Relaxed crystal structures

Cr2MnFe2B2 (Cmmm), relaxed in r2SCAN:
{"group": "Cmmm", "cell": {"a": 2.919, "b": 16.352, "c": 2.922}, "sites": [["Mn", "2c", 0.5, 0, 0.5], ["Fe", "4i", 0, 0.0861, 0], ["Cr", "4j", 0, 0.3198, 0.5], ["B", "4i", 0, 0.2198, 0]]}

Cr2MnFe2B2 (Amm2), relaxed in r2SCAN:
{"group": "Amm2", "cell": {"a": 2.908, "b": 2.897, "c": 16.595}, "sites": [["Fe", "2b", 0.5, 0, 0.5], ["Mn", "2a", 0, 0, 0.0893], ["Fe", "2a", 0, 0, 0.9193], ["Cr", "2b", 0.5, 0, 0.6861], ["Cr", "2b", 0.5, 0, 0.3244], ["B", "2a", 0, 0, 0.2271], ["B", "2a", 0, 0, 0.7865]]}
